Relaxed structures from a DFT study of the Σ83 (735)[11-2] symmetric tilt grain boundary in fcc Au

They can include metastable forms and reference structures, such as a clean host or a free molecule. Learned potentials proposed many of the starting structures, and made any amorphous part.

One form of the boundary (Au54), relaxed in r2SCAN:
{"group": "P2_1", "cell": {"a": 5.051, "b": 25.143, "c": 7.716, "beta": 96.26}, "sites": [["Au", "2a", 0.0096, 0.7129, 0.0646], ["Au", "2a", 0.0176, 0.026, 0.1131], ["Au", "2a", 0.0419, 0.492, 0.2456], ["Au", "2a", 0.0829, 0.0611, 0.4785], ["Au", "2a", 0.0863, 0.7509, 0.4184], ["Au", "2a", 0.0988, 0.4546, 0.6065], ["Au", "2a", 0.1148, 0.7935, 0.766], ["Au", "2a", 0.1355, 0.1056, 0.831], ["Au", "2a", 0.1598, 0.4195, 0.9687], ["Au", "2a", 0.1844, 0.133, 0.1891], ["Au", "2a", 0.1845, 0.8268, 0.1271], ["Au", "2a", 0.2221, 0.3829, 0.3328], ["Au", "2a", 0.2519, 0.8627, 0.4868], ["Au", "2a", 0.2584, 0.6513, 0.6086], ["Au", "2a", 0.2683, 0.1667, 0.5417], ["Au", "2a", 0.2748, 0.3471, 0.6892], ["Au", "2a", 0.305, 0.9022, 0.8493], ["Au", "2a", 0.3332, 0.616, 0.9912], ["Au", "2a", 0.339, 0.3151, 0.053], ["Au", "2a", 0.3701, 0.9363, 0.2113], ["Au", "2a", 0.3863, 0.5813, 0.3403], ["Au", "2a", 0.3927, 0.2714, 0.4155], ["Au", "2a", 0.4303, 0.9716, 0.5725], ["Au", "2a", 0.4512, 0.5448, 0.7038], ["Au", "2a", 0.4605, 0.2418, 0.7744], ["Au", "2a", 0.471, 0.7146, 0.8758], ["Au", "2a", 0.4847, 0.0097, 0.9331]]}

One form of the boundary (Au110), relaxed in r2SCAN:
110
Lattice="10.1029 0 0 -0.8419 7.6701 0 0 0 25.5679" pbc="T T T"
Au 4.176 2.962 0.141
Au 9.238 2.972 0.193
Au 1.668 1.578 0.597
Au 6.68 1.577 0.73
Au 4.202 0.181 1.072
Au 9.245 0.201 1.094
Au 0.833 6.471 1.494
Au 5.846 6.482 1.564
Au 3.365 5.071 1.989
Au 8.406 5.07 2.044
Au 0.875 3.697 2.429
Au 5.901 3.703 2.565
Au 3.412 2.345 2.827
Au 8.408 2.329 2.906
Au 0.857 0.917 3.327
Au 5.846 0.961 3.521
Au 2.548 7.21 3.73
Au 7.546 7.21 3.727
Au 0.031 5.791 4.228
Au 4.975 5.848 4.27
Au 2.57 4.481 4.858
Au 7.654 4.515 4.892
Au 0.019 3.092 5.086
Au 2.676 1.74 5.44
Au 5.178 3.247 5.39
Au 7.605 1.752 5.654
Au 10.03 0.118 5.972
Au 6.593 6.711 6.32
Au 1.708 6.758 6.339
Au 5.079 0.594 6.464
Au 0.875 2.149 7.504
Au 3.37 3.524 7.53
Au 8.492 3.577 7.529
Au 5.925 4.615 7.912
Au 0.892 4.875 8.148
Au 3.52 6.229 8.399
Au 8.512 6.317 8.374
Au 5.937 7.623 8.84
Au 0.959 7.595 8.957
Au 4.293 1.33 9.175
Au 9.226 1.288 9.403
Au 6.763 2.659 9.738
Au 1.82 2.684 10.005
Au 4.286 4.068 10.231
Au 9.291 4.05 10.274
Au 6.796 5.452 10.613
Au 1.779 5.458 10.8
Au 4.259 6.849 11.144
Au 9.312 6.825 11.161
Au 7.588 0.539 11.59
Au 2.595 0.527 11.667
Au 5.072 1.936 12.02
Au 0.039 1.931 12.108
Au 7.588 3.325 12.496
Au 2.587 3.336 12.634
Au 5.085 4.708 12.925
Au 0.023 4.698 12.977
Au 7.593 6.092 13.381
Au 2.581 6.093 13.514
Au 0.016 7.469 13.878
Au 5.059 7.489 13.856
Au 3.415 1.188 14.348
Au 8.428 1.199 14.278
Au 0.855 2.6 14.828
Au 5.895 2.599 14.773
Au 8.386 3.973 15.213
Au 3.36 3.968 15.349
Au 5.849 5.325 15.611
Au 0.853 5.341 15.69
Au 8.404 6.753 16.111
Au 3.415 6.709 16.305
Au 1.715 0.461 16.511
Au 6.713 0.461 16.514
Au 9.23 1.879 17.012
Au 4.286 1.822 17.054
Au 6.691 3.189 17.642
Au 1.606 3.155 17.676
Au 9.242 4.578 17.87
Au 4.083 4.423 18.174
Au 6.585 5.931 18.223
Au 1.656 5.918 18.438
Au -0.77 7.552 18.756
Au 7.553 0.912 19.123
Au 2.668 0.959 19.104
Au 4.182 7.076 19.248
Au 0.769 4.093 20.313
Au 5.891 4.146 20.314
Au 8.386 5.521 20.288
Au 3.336 3.055 20.696
Au 8.369 2.795 20.932
Au 0.749 1.353 21.158
Au 5.741 1.441 21.183
Au 3.324 0.047 21.624
Au 8.302 0.075 21.741
Au 4.968 6.34 21.959
Au 0.035 6.382 22.187
Au 2.498 5.011 22.522
Au 7.441 4.986 22.789
Au 4.975 3.602 23.015
Au -0.03 3.62 23.058
Au 2.465 2.218 23.397
Au 7.482 2.212 23.584
Au -0.051 0.845 23.945
Au 5.002 0.821 23.928
Au 1.673 7.131 24.374
Au 6.666 7.143 24.451
Au 4.189 5.734 24.804
Au 9.222 5.739 24.892
Au 1.673 4.345 25.28
Au 6.674 4.334 25.418

One form of the boundary (Au56), relaxed in r2SCAN:
{"group": "P2_1/c", "cell": {"a": 5.051, "b": 26.152, "c": 8.749, "beta": 118.76}, "sites": [["Au", "4e", 0.0166, 0.1461, 0.0376], ["Au", "4e", 0.0394, 0.7061, 0.9314], ["Au", "4e", 0.0733, 0.0958, 0.4947], ["Au", "4e", 0.1279, 0.0426, 0.9515], ["Au", "4e", 0.1722, 0.5096, 0.909], ["Au", "4e", 0.2255, 0.5612, 0.3649], ["Au", "4e", 0.2465, 0.226, 0.9346], ["Au", "4e", 0.2625, 0.6151, 0.8199], ["Au", "4e", 0.3096, 0.6682, 0.281], ["Au", "4e", 0.3392, 0.1757, 0.3923], ["Au", "4e", 0.3787, 0.1302, 0.8521], ["Au", "4e", 0.3899, 0.7233, 0.7411], ["Au", "4e", 0.4269, 0.0756, 0.3132], ["Au", "4e", 0.4775, 0.0272, 0.7709]]}

One form of the boundary (Au58), relaxed in r2SCAN:
{"group": "P2_1/c", "cell": {"a": 5.051, "b": 27.042, "c": 8.749, "beta": 118.76}, "sites": [["Au", "2b", 0.5, 0, 0], ["Au", "4e", 0.0178, 0.6709, 0.3103], ["Au", "4e", 0.0603, 0.2239, 0.6509], ["Au", "4e", 0.0656, 0.6194, 0.771], ["Au", "4e", 0.1025, 0.5672, 0.225], ["Au", "4e", 0.1512, 0.5174, 0.6824], ["Au", "4e", 0.1965, 0.034, 0.6384], ["Au", "4e", 0.2447, 0.0819, 0.0965], ["Au", "4e", 0.2879, 0.7082, 0.6589], ["Au", "4e", 0.2933, 0.1338, 0.5567], ["Au", "4e", 0.3333, 0.1781, 0.0156], ["Au", "4e", 0.343, 0.6501, 0.1286], ["Au", "4e", 0.4002, 0.6009, 0.5861], ["Au", "4e", 0.4223, 0.2267, 0.475], ["Au", "4e", 0.4528, 0.55, 0.0425]]}

One form of the boundary (Au108), relaxed in r2SCAN:
108
Lattice="5.8933 -7.6701 0 4.2095 7.6701 0 0 0 25.1529" pbc="T T T"
Au 6.398 -5.402 0.212
Au 5.586 2.22 0.156
Au 3.067 0.873 0.62
Au 8.099 0.858 0.741
Au 0.547 -0.5 0.969
Au 5.552 -0.527 1.108
Au 8.077 -1.92 1.494
Au 3.015 -1.901 1.572
Au 4.761 4.324 1.914
Au 5.504 -3.309 2.035
Au 2.18 2.98 2.405
Au 7.254 3.016 2.522
Au 4.752 1.583 2.934
Au 5.527 -5.993 3.064
Au 2.211 0.254 3.313
Au 7.301 0.214 3.407
Au 3.987 6.532 3.531
Au 4.669 -1.193 3.854
Au 7.132 -2.583 4.173
Au 2.229 -2.525 4.442
Au 3.871 3.78 4.586
Au 4.762 -3.776 5.11
Au 7.223 -5.23 5.219
Au 6.442 2.386 5.162
Au 3.778 0.853 5.64
Au 1.242 -0.276 5.943
Au 8.871 -1.557 5.98
Au 6.311 -0.284 6.002
Au 8.888 1.337 6.227
Au 4.522 2.996 7.148
Au 2.902 -3.429 7.187
Au 7.791 -3.662 7.416
Au 5.393 -2.263 7.681
Au 4.734 5.628 8.05
Au 3.038 -0.665 8.086
Au 7.884 -0.715 8.365
Au 6.274 -6.951 8.544
Au 5.438 0.681 8.578
Au 7.935 2.071 8.918
Au 2.852 1.966 9.158
Au 6.167 -4.317 9.564
Au 5.461 3.389 9.723
Au 3.698 -2.866 9.961
Au 2.867 4.75 10.059
Au 6.202 -1.528 10.472
Au 1.246 -1.473 10.648
Au 3.732 -0.11 10.935
Au 8.777 -0.114 10.92
Au 6.26 1.232 11.371
Au 1.18 1.271 11.363
Au 4.508 -5.007 11.787
Au 3.725 2.641 11.89
Au 7.06 -3.636 12.275
Au 6.26 4.025 12.379
Au 4.516 -2.22 12.733
Au 3.705 5.402 12.788
Au 7.036 -0.873 13.196
Au 2.004 -0.858 13.317
Au 9.556 0.5 13.546
Au 4.551 0.527 13.684
Au 2.026 1.92 14.07
Au 7.087 1.901 14.149
Au 5.342 -4.324 14.49
Au 4.599 3.309 14.611
Au 7.923 -2.98 14.981
Au 2.849 -3.016 15.099
Au 5.351 -1.583 15.511
Au 4.576 5.993 15.64
Au 7.892 -0.254 15.889
Au 2.802 -0.214 15.983
Au 6.116 -6.532 16.107
Au 5.434 1.193 16.431
Au 2.971 2.583 16.75
Au 7.874 2.525 17.018
Au 6.231 -3.78 17.162
Au 3.661 -2.386 17.738
Au 5.341 3.776 17.686
Au 2.88 5.23 17.796
Au 6.325 -0.853 18.216
Au 8.861 0.276 18.52
Au 3.792 0.284 18.578
Au 1.231 1.557 18.556
Au 1.214 -1.337 18.804
Au 5.581 -2.996 19.725
Au 7.201 3.429 19.763
Au 2.312 3.662 19.992
Au 4.71 2.263 20.258
Au 5.369 -5.628 20.626
Au 7.065 0.665 20.662
Au 2.219 0.715 20.941
Au 3.828 6.951 21.121
Au 4.665 -0.681 21.155
Au 2.168 -2.071 21.494
Au 7.251 -1.966 21.734
Au 3.936 4.317 22.141
Au 4.642 -3.389 22.299
Au 6.404 2.866 22.538
Au 7.236 -4.75 22.635
Au 3.901 1.528 23.049
Au 8.857 1.473 23.224
Au 1.326 0.114 23.496
Au 6.371 0.11 23.511
Au 8.923 -1.271 23.94
Au 3.843 -1.232 23.947
Au 5.595 5.007 24.364
Au 6.378 -2.641 24.467
Au 3.043 3.636 24.852
Au 3.843 -4.025 24.955

The cleaved cell (Au54), relaxed in r2SCAN:
54
Lattice="5.0514 0 0 -0.8419 7.6701 0 0 0 38.1427" pbc="T T F"
Au 3.339 3.595 7.121
Au 0.799 4.843 7.426
Au 3.311 6.263 7.735
Au 0.773 7.537 8.147
Au 4.128 1.247 8.473
Au 1.576 2.527 8.998
Au 4.224 3.954 9.701
Au 1.71 5.359 10.104
Au 4.204 6.779 10.483
Au 2.534 0.485 10.903
Au 0.026 1.833 11.371
Au 2.514 3.233 11.865
Au -0.01 4.635 12.336
Au 2.539 6.043 12.794
Au 0.013 7.423 13.201
Au 3.41 1.154 13.637
Au 0.874 2.547 14.131
Au 3.376 3.927 14.635
Au 0.84 5.287 15.029
Au 3.419 6.703 15.541
Au 1.703 0.413 15.851
Au 4.314 1.804 16.395
Au 1.673 3.192 16.956
Au 4.169 4.47 17.455
Au 1.718 5.944 17.68
Au 2.609 0.96 18.383
Au 4.258 7.187 18.414
Au 0.94 4.177 19.585
Au 3.457 3.011 19.977
Au 0.812 1.461 20.445
Au 3.397 0.085 20.87
Au 0.017 6.388 21.118
Au 2.583 5.075 21.736
Au 0.047 3.69 22.242
Au 2.548 2.289 22.659
Au 0.017 0.88 23.148
Au 1.685 7.162 23.547
Au 4.232 5.797 24.003
Au 1.709 4.406 24.509
Au 4.23 3.026 24.937
Au 1.703 1.632 25.379
Au 4.204 0.227 25.823
Au 0.824 6.491 26.29
Au 3.38 5.093 26.77
Au 0.846 3.748 27.258
Au 3.363 2.375 27.673
Au 0.867 0.956 28.057
Au 2.54 7.226 28.449
Au -0.117 5.804 29.143
Au 2.432 4.531 29.687
Au -0.083 3.151 30.013
Au 2.455 1.882 30.427
Au 4.992 0.457 30.731
Au 1.636 6.884 31.022
